Relaxed structures from a DFT study of the aqueous oxidation of the Si-C bond of Si(OSiH3)3-CH3 (a cluster model of a low-k organosilicate) by H2O2 with F⁻; 3 further explicit waters, its parts already together, multistep oxidation

They can include metastable forms and fragments. Learned potentials proposed many of the starting structures.

The reactants' complex (1 C, 1 F, 20 H, 8 O and 4 Si atoms, charge -1, singlet), relaxed in B3LYP-D4 in a continuum of water:
34
pbc="F F F"
Si -1.251 -3.157 -2.696
O -1.344 -1.942 -1.588
Si -0.591 -0.989 -0.5
O 0.795 -1.719 -0.006
Si 2.294 -2.058 -0.633
O -0.128 0.385 -1.282
Si -0.541 1.258 -2.63
C -1.677 -0.623 0.929
O -1.374 3.092 0.713
O -0.22 3.919 0.445
F 1.425 1.188 2.783
O 1.647 2.005 0.346
O -0.842 2.292 3.21
O 1.27 -1.415 2.9
H -0.316 -4.202 -2.212
H -2.606 -3.728 -2.867
H -0.764 -2.618 -3.988
H 2.173 -2.295 -2.091
H 3.204 -0.917 -0.383
H 2.799 -3.272 0.044
H 0.323 2.457 -2.656
H -0.315 0.437 -3.842
H -1.968 1.652 -2.556
H -2.605 -0.142 0.583
H -1.175 0.057 1.632
H -1.942 -1.549 1.464
H -1.232 2.823 1.666
H 0.516 3.243 0.36
H 1.169 1.363 -0.208
H 1.586 1.646 1.28
H -0.706 3.028 3.825
H 0.062 1.867 3.094
H 1.332 -0.422 2.866
H 1.002 -1.661 2

The products' complex (1 C, 1 F, 20 H, 8 O and 4 Si atoms, charge -1, singlet), relaxed in B3LYP-D4 in a continuum of water:
34
pbc="F F F"
Si -1.544 -3.318 -2.522
O -0.667 -2.095 -1.851
Si 0.064 -1.473 -0.547
O 0.285 -2.629 0.574
Si -0.138 -3.182 2.068
O -0.914 -0.333 0.114
Si -2.484 0.193 0.04
C -0.48 3.495 0.394
O 0.653 3.427 1.255
O 1.469 -0.829 -1.009
F 2.867 0.21 0.749
O 2.879 2.673 -0.252
O 0.792 0.862 2.226
O 1.541 1.617 -2.485
H -0.902 -3.712 -3.797
H -2.92 -2.836 -2.782
H -1.583 -4.475 -1.596
H -0.483 -4.618 1.955
H -1.305 -2.421 2.575
H 1.01 -3.013 2.99
H -2.763 0.925 1.294
H -2.659 1.089 -1.126
H -3.389 -0.974 -0.088
H -0.422 2.739 -0.408
H -0.499 4.492 -0.068
H -1.42 3.35 0.954
H 0.669 2.535 1.684
H 2.081 -0.421 -0.288
H 2.96 1.763 0.131
H 2.142 3.069 0.266
H 1.622 0.606 1.742
H 0.081 0.475 1.684
H 2.014 2.092 -1.764
H 1.44 0.717 -2.114

An intermediate (1 C, 1 F, 20 H, 8 O and 4 Si atoms, charge -1, singlet), relaxed in B3LYP-D4 in a continuum of water:
34
pbc="F F F"
Si 1.032 -2.295 0.924
O 0.845 -1.001 -0.079
Si 0.038 0.465 0.081
O 0.859 1.593 0.981
Si 2.336 2.161 1.395
O -0.914 -0.126 1.443
Si -1.033 0.436 2.977
C -1.451 1.023 -0.899
O 1.059 0.953 -1.516
O 2.463 0.602 -1.425
F 1.102 3.219 -2.372
O 0.099 -0.882 -3.33
O -2.771 -1.903 0.476
O -1.571 -2.726 -1.972
H 1.494 -1.871 2.269
H -0.211 -3.086 1.063
H 2.077 -3.151 0.31
H 2.185 2.903 2.672
H 3.296 1.049 1.601
H 2.871 3.092 0.373
H -2.009 -0.426 3.692
H -1.529 1.837 3.018
H 0.261 0.377 3.704
H -1.219 1.606 -1.8
H -2.039 0.144 -1.204
H -2.093 1.63 -0.241
H 1.076 2.276 -1.999
H 2.387 -0.303 -1.058
H -0.419 -0.406 -3.995
H 0.447 -0.177 -2.731
H -2.144 -1.254 0.876
H -3.563 -1.384 0.271
H -1.947 -2.359 -1.144
H -1.016 -2.017 -2.362
